Relaxed surfaces of Ba2NiO4 (I4/mmm)

Miller indices refer to the conventional cell with roughly a = 4.1 Å, c = 13.2 Å. A slab's termination, or an adsorbate's site, needn't be the most stable one. Unless it was free, the lattice is the bulk crystal's, which may come from another functional.

A (001) slab with O added as an adsorbate (Ba8Ni4O17, net moment 3.6 μB), relaxed in RPBE with the first 18 atoms held:
29
Lattice="4.0583 4.0583 0 -4.0583 4.0583 0 0 0 26.2638" pbc="T T F"
O 0 0 6.674
Ba -2.029 2.029 6.747
Ba 2.029 2.029 6.747
O 0 4.058 6.674
O 0 2.029 8.549
O -2.029 4.058 8.549
O 2.029 4.058 8.549
O 0 6.088 8.549
Ni 0 0 8.572
Ni 0 4.058 8.572
Ba -2.029 2.029 10.402
Ba 2.029 2.029 10.402
O 0 0 10.491
O 0 4.058 10.491
O -2.029 2.029 13.273
O 2.029 2.029 13.273
Ba 0 0 13.362
Ba 0 4.058 13.362
Ni 2.029 6.082 15.055
Ni 2.03 2.033 15.218
O -0.096 2.025 15.342
O 2.029 4.161 15.34
O 0.095 6.085 15.34
O -2.029 3.954 15.355
O 2.03 2.045 17.093
Ba -4.045 4.047 17.167
Ba -0.011 4.049 17.166
O 2.026 5.926 18.172
O -2.029 2.976 18.951

A (001) slab with O added as an adsorbate (Ba8Ni4O17, net moment 3.6 μB), relaxed in RPBE with the first 18 atoms held:
29
Lattice="4.0583 4.0583 0 -4.0583 4.0583 0 0 0 26.2638" pbc="T T F"
O 0 0 6.674
Ba -2.029 2.029 6.747
Ba 2.029 2.029 6.747
O 0 4.058 6.674
O 0 2.029 8.549
O -2.029 4.058 8.549
O 2.029 4.058 8.549
O 0 6.088 8.549
Ni 0 0 8.572
Ni 0 4.058 8.572
Ba -2.029 2.029 10.402
Ba 2.029 2.029 10.402
O 0 0 10.491
O 0 4.058 10.491
O -2.029 2.029 13.273
O 2.029 2.029 13.273
Ba 0 0 13.362
Ba 0 4.058 13.362
Ni 2.028 2.028 15.06
Ni 2.028 6.086 15.219
O 2.022 3.968 15.336
O -0.09 6.081 15.336
O 0.098 2.031 15.358
O -2.027 4.157 15.358
Ba -0.008 4.05 17.126
O 2.023 6.081 17.103
Ba 4.009 4.009 17.172
O 1.962 1.962 18.092
O 2.524 2.524 19.182

A (001) slab with O added as an adsorbate (Ba8Ni4O17, net moment 3.7 μB), relaxed in RPBE with the first 18 atoms held:
29
Lattice="4.0583 4.0583 0 -4.0583 4.0583 0 0 0 26.2638" pbc="T T F"
O 0 0 6.674
Ba -2.029 2.029 6.747
Ba 2.029 2.029 6.747
O 0 4.058 6.674
O 0 2.029 8.549
O -2.029 4.058 8.549
O 2.029 4.058 8.549
O 0 6.088 8.549
Ni 0 0 8.572
Ni 0 4.058 8.572
Ba -2.029 2.029 10.402
Ba 2.029 2.029 10.402
O 0 0 10.491
O 0 4.058 10.491
O -2.029 2.029 13.273
O 2.029 2.029 13.273
Ba 0 0 13.362
Ba 0 4.058 13.362
Ni 2.029 2.029 15.057
Ni -2.029 2.029 15.231
O 0.099 2.029 15.361
O 2.029 3.96 15.361
O -2.029 4.157 15.361
O -0.099 6.088 15.361
O -2.029 2.029 17.124
Ba 0 0 17.158
Ba 0 4.058 17.158
O 2.029 2.029 18.062
O 2.029 2.029 19.404

A (001) slab with CO added as an adsorbate (Ba8CNi4O17, net moment 3.7 μB), relaxed in RPBE with the first 18 atoms held:
30
Lattice="4.0583 4.0583 0 -4.0583 4.0583 0 0 0 26.2638" pbc="T T F"
O 0 0 6.674
Ba -2.029 2.029 6.747
Ba 2.029 2.029 6.747
O 0 4.058 6.674
O 0 2.029 8.549
O -2.029 4.058 8.549
O 2.029 4.058 8.549
O 0 6.088 8.549
Ni 0 0 8.572
Ni 0 4.058 8.572
Ba -2.029 2.029 10.402
Ba 2.029 2.029 10.402
O 0 0 10.491
O 0 4.058 10.491
O -2.029 2.029 13.273
O 2.029 2.029 13.273
Ba 0 0 13.362
Ba 0 4.058 13.362
O 0.005 2.031 15.215
Ni 2.027 2.028 15.194
O -2.027 4.063 15.215
O 2.026 4.057 15.21
O -0.001 6.085 15.21
Ni 2.028 6.086 15.19
Ba 0.001 0.001 17.026
Ba 0.001 4.06 17.011
O 2.039 2.039 17.101
O 2.028 6.086 17.076
C 1.34 1.372 20.063
O 2.011 2.084 20.652

A (001) slab with CO added as an adsorbate (Ba8CNi4O17, net moment 3.1 μB), relaxed in RPBE with the first 18 atoms held:
30
Lattice="4.0583 4.0583 0 -4.0583 4.0583 0 0 0 26.2638" pbc="T T F"
O 0 0 6.674
Ba -2.029 2.029 6.747
Ba 2.029 2.029 6.747
O 0 4.058 6.674
O 0 2.029 8.549
O -2.029 4.058 8.549
O 2.029 4.058 8.549
O 0 6.088 8.549
Ni 0 0 8.572
Ni 0 4.058 8.572
Ba -2.029 2.029 10.402
Ba 2.029 2.029 10.402
O 0 0 10.491
O 0 4.058 10.491
O -2.029 2.029 13.273
O 2.029 2.029 13.273
Ba 0 0 13.362
Ba 0 4.058 13.362
Ni 2.029 2.029 15.115
Ni -2.029 2.029 15.31
O 0.095 2.029 15.449
O 2.029 3.963 15.449
O -2.029 4.154 15.449
O -0.095 6.088 15.449
Ba 0 0 17.069
Ba 0 4.058 17.069
O -2.029 2.029 17.306
O 2.029 2.029 19.956
C 2.029 2.029 21.135
O 2.029 2.029 22.308
